Relaxed point defects in Al2C3N6 (R-3c)

Each is one defect in a periodic cell, named by the atoms that it adds and removes. Nearby atoms may have rearranged, and its site needn't be the most stable one. Unless it was free, the lattice is the bulk crystal's, which may come from another functional.

N in place of one Al atom (Al15C24N49, charge -4), loosely relaxed in r2SCAN:
88
Lattice="-10.8581 0 0 -5.4291 -9.4034 0 -5.4291 -3.1345 9.1568" pbc="T T T"
Al -13.565 -7.84 0.014
Al -10.848 -6.307 0.015
Al -5.409 -3.164 0.038
Al -8.168 -1.576 0.02
Al -5.44 -6.386 0.076
N -7.732 -9.538 0.958
N -15.255 -7.692 1.049
N -7.145 -2.923 1.046
N -9.834 -1.793 0.96
N -12.954 -9.458 1.131
N -7.09 -6.636 1.129
N -12.535 -6.502 1.148
N -4.856 -4.812 1.132
N -10.181 -4.744 1.105
N -12.494 -2.953 1.064
N -4.336 -1.965 1.096
N -9.896 -7.61 1.213
C -8.281 -9.904 2.125
C -10.077 -1.7 2.184
C -12.64 -9.341 2.307
C -15.156 -7.854 2.286
C -12.661 -6.356 2.349
C -7.267 -6.367 2.304
C -4.567 -4.671 2.308
C -9.954 -4.622 2.292
C -12.536 -3.199 2.254
C -7.12 -3.092 2.25
C -4.071 -1.415 2.262
C -9.828 -7.747 2.415
N -7.62 -9.697 3.215
N -10.355 -1.684 3.34
N -7.033 -3.282 3.449
N -12.365 -9.147 3.481
N -14.98 -8.015 3.453
N -7.468 -6.143 3.488
N -4.322 -4.464 3.485
N -9.762 -4.443 3.481
N -12.516 -3.449 3.454
N -4.642 -1.507 3.478
N -9.722 -7.914 3.628
N -12.806 -6.26 3.555
N -7.136 -9.116 4.113
Al -10.679 -9.39 4.515
Al -13.507 -4.731 4.534
Al -8.106 -4.53 4.5
Al -5.304 -2.989 4.511
Al -13.497 -7.888 4.643
Al -10.869 -3.046 4.564
Al -8.12 -7.544 4.775
N -9.132 -3.154 5.486
N -14.146 -6.271 5.632
N -8.877 -5.969 5.633
N -6.442 -4.297 5.64
N -14.545 -3.383 5.646
N -11.318 -10.897 5.671
N -11.766 -8.013 5.682
N -11.834 -4.531 5.655
N -17.034 -11.267 5.823
N -9.122 -8.925 5.808
N -14.234 -9.107 5.87
N -6.615 -7.403 5.883
C -8.997 -3.134 6.7
C -11.652 -10.868 6.848
C -14.405 -6.19 6.819
C -9.081 -6.066 6.828
C -6.435 -4.662 6.808
C -14.352 -3.228 6.842
C -11.645 -7.93 6.891
C -11.83 -4.758 6.852
C -17.176 -11.016 6.974
C -14.419 -9.407 7.005
C -9.111 -9.295 6.963
C -17.186 -7.702 6.995
N -8.83 -3.181 7.898
N -11.93 -10.794 8.032
N -9.223 -6.158 8.033
N -14.616 -6.046 8.009
N -6.507 -5.025 7.971
N -14.135 -3.136 8.038
N -9.2 -9.675 8.119
N -11.486 -7.891 8.108
N -11.888 -4.991 8.055
N -17.358 -10.723 8.174
N -14.625 -9.761 8.185
N -16.849 -7.885 8.176
Al -13.616 -11.111 9.15
Al -16.263 -6.294 9.112
Al -8.197 -4.772 9.1

N in place of one Al atom (Al15C24N49, charge +3, atomic moments summing to 2.2 μB), loosely relaxed in r2SCAN:
88
Lattice="-10.8581 0 0 -5.4291 -9.4034 0 -5.4291 -3.1345 9.1568" pbc="T T T"
Al -5.455 -6.234 0.012
Al -5.429 -3.135 0.005
Al -8.095 -1.567 0.012
Al -2.732 -1.607 0.013
Al -10.857 -6.267 0.134
N -12.943 -9.397 1.071
N -7.493 -9.433 1.148
N -15.279 -7.605 1.147
N -9.804 -7.61 1.113
N -12.548 -6.507 1.119
N -7.104 -6.52 1.078
N -10.218 -4.686 1.113
N -4.824 -4.726 1.089
N -12.519 -2.896 1.078
N -7.104 -2.867 1.096
N -9.799 -1.772 1.15
N -4.353 -1.823 1.095
C -12.652 -9.308 2.258
C -7.095 -9.293 2.266
C -15.356 -8.013 2.268
C -9.779 -7.876 2.3
C -12.792 -6.393 2.305
C -7.326 -6.305 2.264
C -4.625 -4.646 2.294
C -10.002 -4.529 2.3
C -12.592 -3.191 2.264
C -7.138 -3.079 2.302
C -4.522 -1.682 2.299
C -10.118 -1.499 2.269
N -12.421 -9.152 3.445
N -6.787 -9.066 3.475
N -15.316 -8.39 3.477
N -9.672 -8.163 3.483
N -13.094 -6.341 3.489
N -7.575 -6.176 3.451
N -4.452 -4.508 3.494
N -9.81 -4.292 3.484
N -12.579 -3.467 3.452
N -7.111 -3.296 3.502
N -4.726 -1.594 3.499
N -10.467 -1.345 3.478
N -16.288 -9.401 3.924
Al -10.764 -9.439 4.535
Al -13.66 -4.758 4.536
Al -8.159 -4.597 4.538
Al -13.491 -7.887 4.597
Al -8.143 -7.736 4.6
Al -10.943 -3.176 4.594
Al -5.427 -3.134 4.62
N -11.8 -8.056 5.639
N -8.843 -6.186 5.631
N -11.936 -4.555 5.632
N -11.392 -10.954 5.685
N -9.084 -9.122 5.7
N -14.222 -6.38 5.692
N -6.534 -4.387 5.69
N -14.651 -3.462 5.698
N -9.276 -3.293 5.699
N -17.178 -11.319 5.767
N -14.19 -9.21 5.771
N -17.507 -7.69 5.773
C -11.648 -7.904 6.843
C -9.05 -6.134 6.835
C -11.878 -4.766 6.835
C -17.212 -10.999 6.917
C -11.669 -10.868 6.868
C -14.443 -9.403 6.921
C -9.094 -9.394 6.891
C -17.211 -7.809 6.923
C -14.447 -6.234 6.884
C -6.47 -4.671 6.872
C -14.435 -3.266 6.88
C -9.036 -3.173 6.89
N -11.478 -7.813 8.048
N -9.212 -6.036 8.04
N -11.881 -4.962 8.039
N -17.297 -10.693 8.114
N -11.906 -10.714 8.061
N -9.176 -9.675 8.083
N -14.663 -9.636 8.118
N -16.896 -7.882 8.119
N -14.644 -6.022 8.076
N -6.483 -4.954 8.065
N -14.178 -3.136 8.072
N -8.751 -3.11 8.082
Al -18.996 -10.993 9.119
Al -13.552 -10.955 9.116
Al -16.312 -6.26 9.113

N in place of one Al atom (Al15C24N49, charge +1, atomic moments summing to 0.7 μB), loosely relaxed in r2SCAN:
88
Lattice="-10.8581 0 0 -5.4291 -9.4034 0 -5.4291 -3.1345 9.1568" pbc="T T T"
Al -10.875 -6.249 0.042
Al -5.446 -6.244 0.015
Al -8.094 -1.57 0.004
Al -2.727 -1.608 0.009
N -12.948 -9.413 1.082
N -7.496 -9.431 1.145
N -15.275 -7.609 1.132
N -9.805 -7.589 1.12
N -12.541 -6.518 1.121
N -7.096 -6.525 1.084
N -10.232 -4.685 1.13
N -4.821 -4.725 1.092
N -12.523 -2.88 1.092
N -7.1 -2.873 1.094
N -9.802 -1.774 1.133
N -4.357 -1.829 1.093
C -12.647 -9.318 2.265
C -7.097 -9.283 2.263
C -15.344 -8.01 2.256
C -9.763 -7.859 2.303
C -12.791 -6.417 2.304
C -7.326 -6.298 2.266
C -4.622 -4.646 2.297
C -10.03 -4.516 2.315
C -12.602 -3.187 2.276
C -7.139 -3.082 2.298
C -4.525 -1.685 2.296
C -10.122 -1.495 2.252
N -12.404 -9.156 3.449
N -7.583 -6.155 3.45
N -6.781 -9.052 3.465
N -15.303 -8.383 3.464
N -9.643 -8.155 3.487
N -13.1 -6.373 3.488
N -4.449 -4.51 3.498
N -9.842 -4.267 3.5
N -12.598 -3.476 3.46
N -7.117 -3.296 3.5
N -4.728 -1.595 3.496
N -10.467 -1.337 3.457
N -16.279 -9.396 3.915
Al -10.747 -9.418 4.534
Al -13.643 -4.795 4.544
Al -8.197 -4.592 4.545
Al -13.51 -7.913 4.633
Al -8.111 -7.721 4.646
Al -5.432 -3.137 4.622
Al -10.986 -3.161 4.667
N -11.785 -8.055 5.638
N -8.877 -6.169 5.62
N -11.945 -4.612 5.623
N -11.39 -10.95 5.684
N -9.097 -9.112 5.713
N -14.226 -6.382 5.708
N -6.542 -4.385 5.686
N -14.65 -3.466 5.688
N -9.283 -3.308 5.728
N -17.155 -11.248 5.752
N -14.214 -9.243 5.751
N -17.48 -7.706 5.777
C -11.636 -7.917 6.84
C -9.056 -6.123 6.827
C -11.891 -4.797 6.827
C -17.196 -10.978 6.911
C -11.675 -10.864 6.866
C -14.445 -9.405 6.911
C -9.095 -9.393 6.9
C -17.21 -7.801 6.933
C -14.446 -6.234 6.899
C -6.473 -4.671 6.87
C -14.425 -3.268 6.869
C -9.041 -3.186 6.916
N -11.466 -7.833 8.048
N -9.201 -6.034 8.037
N -11.891 -4.977 8.038
N -17.285 -10.688 8.117
N -11.914 -10.716 8.058
N -9.176 -9.684 8.089
N -14.645 -9.623 8.115
N -16.9 -7.85 8.136
N -14.639 -6.01 8.09
N -6.476 -4.945 8.063
N -14.172 -3.139 8.06
N -8.745 -3.126 8.107
Al -18.919 -10.998 9.082
Al -13.595 -10.928 9.099
Al -16.324 -6.293 9.098
Al -10.857 -6.272 9.124

N in place of one Al atom (Al15C24N49, charge -1, atomic moments summing to 0.7 μB), loosely relaxed in r2SCAN:
88
Lattice="-10.8581 0 0 -5.4291 -9.4034 0 -5.4291 -3.1345 9.1568" pbc="T T T"
Al -10.921 -6.225 0.041
Al -8.156 -1.58 0.031
Al -2.678 -1.564 0.038
Al -5.461 -6.294 0.06
N -7.503 -9.423 1.018
N -9.821 -1.768 0.954
N -12.96 -9.409 1.114
N -9.804 -7.528 1.077
N -12.591 -6.514 1.101
N -7.126 -6.517 1.067
N -10.22 -4.723 1.136
N -4.807 -4.749 1.102
N -12.52 -2.875 1.108
N -7.084 -2.879 1.093
N -4.359 -1.843 1.111
N -15.344 -7.643 1.25
C -7.359 -9.251 2.249
C -9.991 -1.793 2.192
C -12.693 -9.291 2.298
C -9.859 -7.802 2.274
C -12.746 -6.329 2.29
C -7.323 -6.33 2.264
C -10.026 -4.676 2.342
C -4.594 -4.637 2.3
C -12.584 -3.123 2.3
C -7.147 -3.124 2.288
C -4.562 -1.677 2.302
C -15.356 -7.981 2.407
N -7.244 -9 3.409
N -10.192 -1.875 3.361
N -12.455 -9.109 3.485
N -9.847 -8.066 3.467
N -12.916 -6.197 3.49
N -7.544 -6.205 3.453
N -9.868 -4.581 3.545
N -4.409 -4.463 3.493
N -12.588 -3.379 3.494
N -7.135 -3.366 3.484
N -4.806 -1.576 3.496
N -15.058 -8.159 3.621
Al -10.804 -9.41 4.536
N -15.581 -9.043 4.548
Al -13.588 -4.657 4.548
Al -8.192 -4.698 4.54
Al -8.116 -7.816 4.62
Al -13.354 -7.702 4.614
Al -10.892 -3.121 4.603
Al -5.47 -3.141 4.619
N -14.592 -8.978 5.529
N -14.154 -6.244 5.635
N -8.877 -6.237 5.647
N -6.511 -4.449 5.642
N -11.5 -10.965 5.668
N -9.198 -9.155 5.725
N -11.83 -8.066 5.693
N -11.921 -4.507 5.662
N -14.666 -3.378 5.678
N -9.2 -3.368 5.651
N -16.986 -11.209 5.777
N -17.552 -7.779 5.833
C -14.669 -9.439 6.705
C -14.4 -6.181 6.833
C -6.461 -4.73 6.833
C -9.014 -3.231 6.847
C -17.127 -10.975 6.932
C -11.727 -10.876 6.865
C -9.171 -9.435 6.912
C -11.669 -7.923 6.896
C -9.05 -6.161 6.85
C -11.872 -4.734 6.858
C -14.418 -3.218 6.862
C -17.245 -7.814 6.979
N -14.584 -9.719 7.867
N -14.597 -6.057 8.024
N -6.482 -4.996 8.019
N -14.133 -3.127 8.045
N -8.793 -3.146 8.045
N -17.284 -10.687 8.139
N -11.924 -10.725 8.06
N -9.225 -9.722 8.109
N -11.472 -7.839 8.092
N -9.196 -6.034 8.062
N -11.891 -4.962 8.062
N -16.861 -7.835 8.167
Al -18.905 -10.999 9.077
Al -13.578 -11.043 9.132
Al -16.267 -6.275 9.13
Al -10.843 -6.26 9.124

N in place of one Al atom (Al15C24N49, charge -3, atomic moments summing to 0.7 μB), loosely relaxed in r2SCAN:
88
Lattice="-10.8581 0 0 -5.4291 -9.4034 0 -5.4291 -3.1345 9.1568" pbc="T T T"
Al -13.554 -7.85 0.002
Al -10.842 -6.294 0
Al -5.441 -3.194 0.037
Al -8.17 -1.57 0.017
Al -5.422 -6.386 0.069
N -7.713 -9.558 1.048
N -15.242 -7.698 1.037
N -9.834 -1.79 0.967
N -12.936 -9.458 1.122
N -7.079 -6.66 1.137
N -12.509 -6.522 1.137
N -4.858 -4.819 1.135
N -10.186 -4.75 1.119
N -12.506 -2.953 1.056
N -7.154 -2.928 1.051
N -4.341 -1.989 1.105
N -9.854 -7.625 1.168
C -8.257 -9.978 2.145
C -12.548 -3.199 2.248
C -10.073 -1.694 2.19
C -12.62 -9.337 2.297
C -15.143 -7.852 2.274
C -12.64 -6.352 2.335
C -7.271 -6.386 2.31
C -4.578 -4.679 2.314
C -9.963 -4.614 2.305
C -7.135 -3.093 2.256
C -4.072 -1.46 2.27
C -9.792 -7.766 2.369
N -7.597 -9.724 3.275
N -10.351 -1.669 3.348
N -14.972 -8.006 3.443
N -12.341 -9.138 3.47
N -12.787 -6.239 3.54
N -7.49 -6.159 3.491
N -4.339 -4.473 3.492
N -9.774 -4.416 3.494
N -12.539 -3.418 3.453
N -7.055 -3.277 3.457
N -4.633 -1.535 3.479
N -9.67 -7.968 3.575
N -7.017 -9.165 4.1
Al -10.678 -9.405 4.52
Al -13.515 -4.725 4.539
Al -8.124 -4.515 4.509
Al -5.325 -3.005 4.526
Al -13.476 -7.872 4.63
Al -10.884 -3.031 4.576
Al -8.159 -7.509 4.799
N -14.13 -6.27 5.64
N -8.928 -5.956 5.627
N -6.466 -4.301 5.65
N -14.568 -3.387 5.642
N -9.163 -3.154 5.551
N -11.328 -10.897 5.685
N -11.742 -8.014 5.666
N -11.846 -4.486 5.667
N -17.084 -11.192 5.774
N -9.092 -8.937 5.779
N -14.215 -9.1 5.852
N -6.645 -7.406 5.876
C -14.403 -6.19 6.824
C -9.12 -6.057 6.824
C -6.457 -4.652 6.82
C -14.363 -3.229 6.835
C -9.008 -3.124 6.76
C -17.197 -10.975 6.94
C -11.658 -10.872 6.861
C -9.089 -9.298 6.942
C -11.637 -7.939 6.878
C -11.836 -4.742 6.859
C -14.405 -9.389 6.989
C -17.205 -7.689 6.992
N -11.928 -10.805 8.049
N -9.253 -6.15 8.028
N -14.627 -6.044 8.013
N -6.526 -5.003 7.989
N -8.813 -3.167 7.96
N -14.133 -3.136 8.029
N -9.183 -9.671 8.097
N -11.495 -7.909 8.097
N -11.891 -5.004 8.057
N -17.344 -10.721 8.151
N -14.614 -9.736 8.172
N -16.856 -7.868 8.168
Al -13.593 -11.063 9.128
Al -16.263 -6.286 9.117
Al -8.219 -4.804 9.083

N in place of one Al atom (Al15C24N49, charge -5, atomic moments summing to 0.7 μB), loosely relaxed in r2SCAN:
88
Lattice="-10.8581 0 0 -5.4291 -9.4034 0 -5.4291 -3.1345 9.1568" pbc="T T T"
Al -13.58 -7.853 0.008
Al -10.843 -6.334 0.019
Al -5.387 -3.181 0.041
Al -8.155 -1.601 0.028
Al -8.189 -8.03 0.051
Al -5.437 -6.413 0.072
N -9.825 -1.824 0.949
N -7.748 -9.553 1.021
N -15.258 -7.721 1.047
N -7.142 -2.955 1.048
N -12.95 -9.479 1.141
N -7.094 -6.63 1.112
N -4.84 -4.851 1.14
N -10.181 -4.769 1.117
N -12.481 -2.975 1.069
N -4.34 -2.003 1.07
N -9.917 -7.628 1.21
N -12.548 -6.528 1.152
C -8.297 -9.975 2.207
C -10.07 -1.704 2.172
C -12.634 -9.339 2.315
C -15.129 -7.852 2.287
C -7.272 -6.312 2.277
C -4.572 -4.695 2.318
C -9.979 -4.624 2.307
C -12.541 -3.181 2.265
C -7.139 -3.094 2.258
C -4.071 -1.451 2.252
C -9.855 -7.735 2.419
C -12.656 -6.345 2.35
N -10.339 -1.668 3.328
N -7.84 -9.711 3.401
N -14.907 -7.975 3.447
N -7.474 -6.047 3.45
N -4.73 -1.546 3.438
N -12.353 -9.119 3.484
N -4.34 -4.474 3.496
N -9.803 -4.417 3.494
N -12.531 -3.418 3.469
N -7.086 -3.251 3.462
N -9.766 -7.85 3.635
N -12.773 -6.216 3.556
N -7.014 -8.845 3.759
Al -10.627 -9.41 4.484
Al -13.513 -4.705 4.535
Al -8.135 -4.52 4.505
Al -5.333 -2.979 4.506
Al -10.892 -2.996 4.565
Al -13.456 -7.873 4.657
Al -8.031 -7.559 4.701
N -9.164 -3.14 5.495
N -14.121 -6.25 5.636
N -8.833 -5.988 5.62
N -6.463 -4.275 5.647
N -11.319 -10.879 5.681
N -11.742 -7.987 5.694
N -11.846 -4.476 5.671
N -14.566 -3.376 5.656
N -17.057 -11.186 5.8
N -9.07 -8.933 5.781
N -14.203 -9.079 5.898
N -17.427 -7.419 5.878
C -9.011 -3.151 6.709
C -14.395 -6.194 6.822
C -9.056 -6.091 6.813
C -6.437 -4.66 6.811
C -11.654 -10.87 6.858
C -9.092 -9.308 6.934
C -11.629 -7.929 6.903
C -11.835 -4.743 6.86
C -14.363 -3.241 6.851
C -17.195 -10.987 6.964
C -14.401 -9.418 7.021
C -17.165 -7.723 6.995
N -8.82 -3.222 7.899
N -11.931 -10.822 8.043
N -9.214 -6.184 8.016
N -14.615 -6.079 8.013
N -6.493 -5.039 7.969
N -14.129 -3.167 8.046
N -9.206 -9.701 8.089
N -11.478 -7.91 8.122
N -11.894 -5.016 8.054
N -17.366 -10.745 8.176
N -14.623 -9.806 8.187
N -16.848 -7.911 8.184
Al -16.273 -6.313 9.112
Al -8.203 -4.754 9.142

Al in place of one N atom (Al17C24N47, charge +2), loosely relaxed in r2SCAN:
88
Lattice="-10.8581 0 0 -5.4291 -9.4034 0 -5.4291 -3.1345 9.1568" pbc="T T T"
Al -8.424 -7.797 0.037
Al -10.943 -6.14 0.032
Al -8.121 -1.498 0.023
Al -5.387 -6.064 0.11
N -7.135 -6.53 0.887
N -7.372 -9.299 0.996
N -15.511 -7.776 0.983
N -10.294 -4.571 1.044
N -12.527 -2.802 1.048
N -9.93 -1.405 1.014
N -12.964 -9.308 1.077
N -12.626 -6.428 1.066
N -4.832 -4.606 1.146
N -7.132 -2.789 1.062
N -4.346 -1.723 1.122
N -9.931 -7.488 1.166
C -7.324 -6.395 2.114
C -7.249 -9.292 2.237
C -15.404 -7.933 2.225
C -10 -4.545 2.237
C -12.553 -3.134 2.23
C -7.166 -3.118 2.241
C -10.058 -1.506 2.244
C -12.718 -9.296 2.284
C -12.772 -6.364 2.28
C -4.574 -4.575 2.345
C -4.572 -1.632 2.324
C -9.925 -7.812 2.356
N -7.539 -6.321 3.309
N -7.117 -9.252 3.435
N -15.26 -8.123 3.403
N -9.758 -4.469 3.433
N -12.499 -3.457 3.407
N -7.108 -3.446 3.41
N -10.229 -1.596 3.438
N -12.528 -9.241 3.49
N -9.838 -8.146 3.522
N -12.959 -6.34 3.486
N -4.358 -4.494 3.537
N -4.841 -1.605 3.521
Al -13.519 -4.756 4.527
Al -8.061 -4.735 4.54
Al -16.304 -9.452 4.565
Al -13.536 -7.883 4.634
Al -8.177 -7.852 4.598
Al -10.832 -3.197 4.567
Al -5.508 -3.182 4.577
Al -10.885 -9.539 4.677
N -14.645 -9.17 5.645
N -17.34 -8.099 5.583
N -8.733 -6.285 5.631
N -11.83 -4.533 5.611
N -16.901 -11.023 5.65
N -9.159 -9.174 5.73
N -11.916 -8.179 5.71
N -14.152 -6.322 5.706
N -6.464 -4.451 5.688
N -14.42 -3.403 5.69
N -9.187 -3.384 5.668
N -11.344 -11.16 5.917
C -17.173 -10.868 6.831
C -14.62 -9.4 6.845
C -17.158 -7.875 6.772
C -8.972 -6.136 6.821
C -11.845 -4.693 6.82
C -9.198 -9.379 6.926
C -11.712 -7.952 6.891
C -14.418 -6.155 6.887
C -6.314 -4.005 6.884
C -14.393 -3.216 6.87
C -9.015 -3.165 6.851
C -11.471 -11.773 7.031
N -17.406 -10.64 8.013
N -14.673 -9.616 8.048
N -16.958 -7.732 7.968
N -9.188 -5.926 8.01
N -11.923 -4.857 8.031
N -9.291 -9.616 8.131
N -11.471 -7.779 8.078
N -14.649 -5.917 8.07
N -6.372 -4.579 8.135
N -14.423 -3.055 8.118
N -8.79 -3.026 8.054
Al -10.896 -12.473 8.994
Al -16.387 -6.171 8.975
Al -18.99 -10.909 9.095
Al -10.855 -6.145 9.11
Al -8.131 -4.654 9.133

Al in place of one N atom (Al17C24N47, charge +4), loosely relaxed in r2SCAN:
88
Lattice="-10.8581 0 0 -5.4291 -9.4034 0 -5.4291 -3.1345 9.1568" pbc="T T T"
Al -8.095 -1.557 0.04
Al -5.386 -6.091 0.083
Al -2.77 -1.574 0.059
N -7.204 -9.404 0.94
N -7.129 -6.575 0.89
N -12.984 -9.332 1.01
N -15.515 -7.807 0.952
N -12.502 -2.852 1.023
N -9.926 -1.481 0.997
N -9.911 -7.55 1.073
N -12.614 -6.467 1.055
N -10.269 -4.662 1.061
N -4.838 -4.636 1.131
N -7.118 -2.811 1.149
N -4.337 -1.754 1.235
C -7.329 -6.37 2.105
C -7.166 -9.305 2.194
C -12.712 -9.238 2.204
C -15.4 -7.917 2.2
C -12.55 -3.132 2.224
C -10.045 -1.523 2.241
C -9.867 -7.757 2.273
C -12.774 -6.34 2.263
C -10.024 -4.576 2.259
C -4.586 -4.565 2.328
C -7.144 -3.075 2.342
C -4.595 -1.612 2.422
N -7.544 -6.236 3.297
N -7.119 -9.176 3.385
N -12.489 -9.088 3.395
N -15.259 -8.064 3.383
N -12.522 -3.397 3.413
N -10.205 -1.564 3.431
N -9.762 -7.987 3.466
N -12.968 -6.271 3.468
N -9.813 -4.428 3.454
N -4.367 -4.432 3.516
N -7.099 -3.357 3.533
N -4.908 -1.521 3.617
Al -10.823 -9.215 4.442
Al -13.535 -4.721 4.523
Al -8.168 -4.703 4.483
Al -16.286 -9.408 4.558
Al -13.554 -7.827 4.605
Al -8.136 -7.785 4.595
Al -10.868 -3.156 4.599
Al -5.44 -3.164 4.604
N -16.913 -10.974 5.608
N -14.629 -9.145 5.6
N -17.342 -8.074 5.585
N -6.44 -4.595 5.636
N -9.224 -9.131 5.684
N -11.914 -8.181 5.665
N -14.153 -6.285 5.711
N -8.734 -6.245 5.655
N -11.897 -4.448 5.657
N -14.578 -3.351 5.684
N -9.19 -3.378 5.703
N -11.532 -11.338 6.213
C -17.184 -10.853 6.793
C -14.597 -9.412 6.792
C -17.141 -7.883 6.778
C -8.988 -6.127 6.847
C -6.345 -4.686 6.831
C -9.224 -9.367 6.877
C -11.711 -7.97 6.856
C -14.383 -6.174 6.905
C -11.872 -4.674 6.857
C -14.51 -3.197 6.872
C -8.99 -3.214 6.889
C -11.574 -11.294 7.387
N -17.411 -10.666 7.981
N -14.65 -9.661 7.988
N -16.918 -7.763 7.972
N -11.491 -7.816 8.045
N -9.203 -5.947 8.044
N -9.286 -9.626 8.082
N -14.592 -5.989 8.105
N -11.917 -4.897 8.061
N -6.263 -4.704 8.075
N -14.493 -3.067 8.112
N -8.735 -3.113 8.096
Al -18.992 -10.907 9.059
Al -13.808 -10.937 9.12
Al -16.375 -9.336 9.139
Al -16.283 -6.298 9.071
Al -10.879 -6.202 9.124
Al -16.273 -3.157 9.102

Al in place of one N atom (Al17C24N47, charge -2), loosely relaxed in r2SCAN:
88
Lattice="-10.8581 0 0 -5.4291 -9.4034 0 -5.4291 -3.1345 9.1568" pbc="T T T"
Al -2.747 -1.662 0.009
Al -8.126 -7.914 0.055
Al -5.379 -6.322 0.101
Al -10.814 -6.231 0.077
N -7.16 -2.906 1.008
N -4.436 -1.895 1.01
N -12.863 -9.436 1.054
N -9.786 -7.555 1.119
N -7.07 -6.553 1.108
N -12.462 -6.516 1.128
N -10.203 -4.669 1.114
N -4.84 -4.727 1.093
N -12.565 -2.953 1.107
N -9.828 -1.749 1.089
N -7.651 -9.511 1.213
N -15.11 -7.536 1.182
C -12.689 -9.25 2.244
C -7.159 -3.201 2.197
C -4.589 -1.626 2.198
C -9.821 -7.78 2.316
C -7.26 -6.406 2.313
C -12.708 -6.308 2.31
C -9.964 -4.582 2.308
C -4.576 -4.601 2.278
C -12.564 -3.134 2.313
C -9.997 -1.62 2.29
C -7.356 -9.39 2.388
C -15.224 -7.803 2.363
N -12.519 -8.985 3.423
N -7.073 -3.5 3.375
N -4.737 -1.433 3.386
N -9.792 -8.018 3.51
N -7.485 -6.317 3.508
N -12.988 -6.17 3.492
N -9.759 -4.439 3.508
N -4.36 -4.42 3.462
N -12.516 -3.316 3.519
N -10.201 -1.543 3.499
N -7.094 -9.191 3.569
N -15.267 -8.054 3.561
Al -10.867 -9.34 4.455
Al -16.264 -9.404 4.578
Al -13.577 -7.751 4.624
Al -8.066 -4.724 4.609
Al -13.625 -4.558 4.642
Al -5.466 -3.212 4.605
Al -10.827 -3.128 4.618
Al -8.135 -7.856 4.66
N -11.829 -10.885 5.2
N -11.894 -4.427 5.642
N -16.86 -10.972 5.696
N -9.258 -9.166 5.698
N -14.6 -9.11 5.715
N -17.359 -8.107 5.728
N -11.914 -8.032 5.656
N -8.769 -6.295 5.657
N -14.213 -6.221 5.673
N -6.523 -4.377 5.723
N -9.213 -3.382 5.72
N -14.723 -3.302 5.704
C -11.841 -10.982 6.397
C -9.038 -6.244 6.846
C -11.845 -4.75 6.817
C -17.071 -10.871 6.893
C -14.493 -9.41 6.896
C -9.159 -9.407 6.895
C -11.73 -8 6.863
C -17.131 -7.949 6.914
C -14.487 -6.123 6.858
C -9.044 -3.227 6.919
C -14.871 -2.919 6.943
C -6.423 -4.187 7.006
Al -11.157 -11.839 7.94
N -9.268 -6.145 8.036
N -14.699 -5.97 8.048
N -11.889 -5.063 7.99
N -14.099 -3.115 8.046
N -17.244 -10.693 8.088
N -14.47 -9.688 8.086
N -9.103 -9.608 8.1
N -11.509 -7.985 8.064
N -16.852 -7.86 8.098
N -6.647 -5 8.052
N -8.831 -3.142 8.121
Al -18.941 -11.018 9.082
Al -10.913 -6.337 9.089
Al -16.382 -6.172 9.051
Al -13.582 -4.633 9.088

Al in place of one N atom (Al17C24N47, charge +3, atomic moments summing to 0.5 μB), loosely relaxed in r2SCAN:
88
Lattice="-10.8581 0 0 -5.4291 -9.4034 0 -5.4291 -3.1345 9.1568" pbc="T T T"
Al -8.1 -1.566 0.037
Al -5.353 -6.094 0.083
Al -2.786 -1.562 0.07
N -7.198 -9.389 0.927
N -7.065 -6.527 0.934
N -12.967 -9.351 1.002
N -15.423 -7.771 0.951
N -9.783 -7.552 1.023
N -12.514 -2.851 1.033
N -9.934 -1.472 0.979
N -12.553 -6.495 1.06
N -10.258 -4.659 1.056
N -4.811 -4.623 1.123
N -7.122 -2.814 1.159
N -4.343 -1.753 1.27
C -7.294 -6.35 2.141
C -7.164 -9.292 2.179
C -12.714 -9.239 2.197
C -15.366 -7.892 2.202
C -9.802 -7.775 2.22
C -12.555 -3.13 2.232
C -10.056 -1.519 2.225
C -12.752 -6.343 2.26
C -10.019 -4.58 2.255
C -4.591 -4.546 2.329
C -7.153 -3.069 2.357
C -4.612 -1.614 2.456
N -7.546 -6.241 3.332
N -7.113 -9.172 3.377
N -12.505 -9.067 3.387
N -15.284 -8.052 3.393
N -9.761 -8 3.422
N -12.522 -3.398 3.421
N -10.213 -1.57 3.415
N -12.984 -6.254 3.457
N -9.815 -4.444 3.452
N -4.396 -4.41 3.519
N -7.118 -3.338 3.55
N -4.939 -1.516 3.648
Al -10.834 -9.189 4.423
Al -16.305 -9.401 4.539
Al -13.559 -4.705 4.516
Al -8.169 -4.71 4.495
Al -13.572 -7.815 4.588
Al -8.145 -7.794 4.573
Al -10.866 -3.165 4.598
Al -5.473 -3.116 4.7
N -16.908 -10.977 5.602
N -14.642 -9.139 5.569
N -17.365 -8.089 5.604
N -6.455 -4.605 5.631
N -9.25 -9.13 5.663
N -11.93 -8.167 5.661
N -14.168 -6.28 5.703
N -8.746 -6.266 5.668
N -11.906 -4.455 5.664
N -14.571 -3.36 5.658
N -9.201 -3.398 5.695
N -11.545 -11.374 6.359
C -17.168 -10.863 6.791
C -14.602 -9.39 6.764
C -17.157 -7.902 6.794
C -6.372 -4.708 6.83
C -9.229 -9.372 6.856
C -11.716 -7.975 6.853
C -14.399 -6.176 6.897
C -8.996 -6.144 6.861
C -11.881 -4.69 6.86
C -14.506 -3.194 6.851
C -9.021 -3.249 6.89
C -11.797 -11.223 7.535
N -17.388 -10.683 7.981
N -14.638 -9.628 7.961
N -16.92 -7.785 7.987
N -11.48 -7.829 8.041
N -9.258 -9.622 8.062
N -14.606 -5.999 8.098
N -9.21 -5.956 8.058
N -11.927 -4.925 8.064
N -6.303 -4.745 8.072
N -14.46 -3.074 8.088
N -8.795 -3.144 8.097
Al -13.622 -10.909 8.983
Al -18.984 -10.909 9.062
Al -16.309 -9.37 9.139
Al -16.301 -6.302 9.069
Al -10.881 -6.216 9.136
Al -5.41 -3.135 9.063
